Relaxed structures: LuAlO3

In LuAlO3, one Al atom in 8 was replaced by Si or Pb. All runs used one cell of 40 atoms, in which the atoms and the lattice relaxed.

LuAlO3 (Imma), relaxed in r2SCAN+rVV10:
{"group": "Imma", "cell": {"a": 5.152, "b": 7.385, "c": 5.172}, "sites": [["Al", "4a", 0, 0, 0], ["Lu", "4e", 0, 0.25, 0.5193], ["O", "4e", 0, 0.25, 0.0996], ["O", "8g", 0.25, 0.0552, 0.75]]}

Si substituting for Al in LuAlO3 (Imma), 1 in 8, relaxed in r2SCAN:
{"group": "C2/m", "cell": {"a": 10.408, "b": 10.358, "c": 8.948, "beta": 125.42}, "sites": [["Al", "2c", 0, 0, 0.5], ["Al", "4f", 0.25, 0.25, 0.5], ["Al", "4g", 0, 0.2515, 0], ["Al", "4i", 0.2475, 0.5, 0.9975], ["Lu", "4i", 0.1121, 0, 0.2446], ["Lu", "4i", 0.1175, 0.5, 0.25], ["Lu", "8j", 0.1189, 0.2471, 0.7522], ["O", "4i", 0.1672, 0.5, 0.7369], ["O", "4i", 0.1728, 0, 0.7504], ["O", "8j", 0.0919, 0.379, 0.4475], ["O", "8j", 0.0982, 0.3752, 0.9448], ["O", "8j", 0.0985, 0.1254, 0.4449], ["O", "8j", 0.1019, 0.1247, 0.9532], ["O", "8j", 0.1729, 0.2536, 0.252], ["Si", "2d", 0, 0.5, 0.5]]}

Si substituting for Al in LuAlO3 (Imma), 1 in 8, relaxed in PBEsol:
{"group": "C2/m", "cell": {"a": 10.411, "b": 10.349, "c": 8.948, "beta": 125.42}, "sites": [["Al", "2c", 0, 0, 0.5], ["Al", "4f", 0.25, 0.25, 0.5], ["Al", "4g", 0, 0.2516, 0], ["Al", "4i", 0.2476, 0.5, 0.9974], ["Lu", "4i", 0.1116, 0, 0.2447], ["Lu", "4i", 0.1171, 0.5, 0.25], ["Lu", "8j", 0.1185, 0.247, 0.7523], ["O", "4i", 0.1683, 0.5, 0.7369], ["O", "4i", 0.1737, 0, 0.7504], ["O", "8j", 0.0912, 0.3788, 0.4461], ["O", "8j", 0.0976, 0.3752, 0.9433], ["O", "8j", 0.0977, 0.1253, 0.4432], ["O", "8j", 0.1011, 0.1247, 0.9518], ["O", "8j", 0.1739, 0.254, 0.2519], ["Si", "2d", 0, 0.5, 0.5]]}

Si substituting for Al in LuAlO3 (Imma), 1 in 8, relaxed in r2SCAN+rVV10:
{"group": "C2/m", "cell": {"a": 10.391, "b": 10.328, "c": 8.924, "beta": 125.47}, "sites": [["Al", "2c", 0, 0, 0.5], ["Al", "4f", 0.25, 0.25, 0.5], ["Al", "4g", 0, 0.2515, 0], ["Al", "4i", 0.2475, 0.5, 0.9974], ["Lu", "4i", 0.1123, 0, 0.2445], ["Lu", "4i", 0.1179, 0.5, 0.2501], ["Lu", "8j", 0.1192, 0.2471, 0.7523], ["O", "4i", 0.167, 0.5, 0.737], ["O", "4i", 0.1725, 0, 0.7505], ["O", "8j", 0.0922, 0.3789, 0.4479], ["O", "8j", 0.0983, 0.3752, 0.9451], ["O", "8j", 0.0987, 0.1254, 0.4453], ["O", "8j", 0.1021, 0.1247, 0.9537], ["O", "8j", 0.1726, 0.2535, 0.2519], ["Si", "2d", 0, 0.5, 0.5]]}

Pb substituting for Al in LuAlO3 (Imma), 1 in 8, spin-polarized, relaxed in r2SCAN:
{"group": "C2/m", "cell": {"a": 10.5, "b": 10.479, "c": 9.214, "beta": 123.46}, "sites": [["Al", "2c", 0, 0, 0.5], ["Al", "4f", 0.25, 0.25, 0.5], ["Al", "4g", 0, 0.2572, 0], ["Al", "4i", 0.248, 0, 0.9923], ["Lu", "4i", 0.1182, 0, 0.2276], ["Lu", "4i", 0.1413, 0.5, 0.2543], ["Lu", "8j", 0.1452, 0.2449, 0.7605], ["O", "4i", 0.0755, 0, 0.7494], ["O", "4i", 0.084, 0.5, 0.7829], ["O", "8j", 0.0647, 0.2665, 0.2497], ["O", "8j", 0.1447, 0.1273, 0.0423], ["O", "8j", 0.1512, 0.1257, 0.5574], ["O", "8j", 0.157, 0.3762, 0.0665], ["O", "8j", 0.1935, 0.3676, 0.5963], ["Pb", "2d", 0, 0.5, 0.5]]}

Pb substituting for Al in LuAlO3 (Imma), 1 in 8, spin-polarized, relaxed in PBEsol:
{"group": "C2/m", "cell": {"a": 10.493, "b": 10.465, "c": 9.211, "beta": 123.43}, "sites": [["Al", "2c", 0, 0, 0.5], ["Al", "4f", 0.25, 0.25, 0.5], ["Al", "4g", 0, 0.2574, 0], ["Al", "4i", 0.2477, 0, 0.992], ["Lu", "4i", 0.118, 0, 0.2267], ["Lu", "4i", 0.1419, 0.5, 0.2546], ["Lu", "8j", 0.1458, 0.2453, 0.7607], ["O", "4i", 0.0748, 0, 0.7492], ["O", "4i", 0.0831, 0.5, 0.7829], ["O", "8j", 0.0643, 0.267, 0.25], ["O", "8j", 0.1449, 0.1273, 0.0427], ["O", "8j", 0.1517, 0.1259, 0.5588], ["O", "8j", 0.1575, 0.3763, 0.0674], ["O", "8j", 0.1948, 0.368, 0.5984], ["Pb", "2d", 0, 0.5, 0.5]]}

Pb substituting for Al in LuAlO3 (Imma), 1 in 8, spin-polarized, relaxed in r2SCAN+rVV10:
{"group": "C2/m", "cell": {"a": 10.487, "b": 10.443, "c": 9.181, "beta": 123.52}, "sites": [["Al", "2c", 0, 0, 0.5], ["Al", "4f", 0.25, 0.25, 0.5], ["Al", "4g", 0, 0.2574, 0], ["Al", "4i", 0.2477, 0, 0.992], ["Lu", "4i", 0.1176, 0, 0.2275], ["Lu", "4i", 0.1414, 0.5, 0.2548], ["Lu", "8j", 0.1449, 0.2451, 0.7605], ["O", "4i", 0.0759, 0, 0.749], ["O", "4i", 0.0842, 0.5, 0.7829], ["O", "8j", 0.0652, 0.2668, 0.25], ["O", "8j", 0.1443, 0.1273, 0.0415], ["O", "8j", 0.1508, 0.1259, 0.5568], ["O", "8j", 0.157, 0.3762, 0.0663], ["O", "8j", 0.1937, 0.3679, 0.5966], ["Pb", "2d", 0, 0.5, 0.5]]}
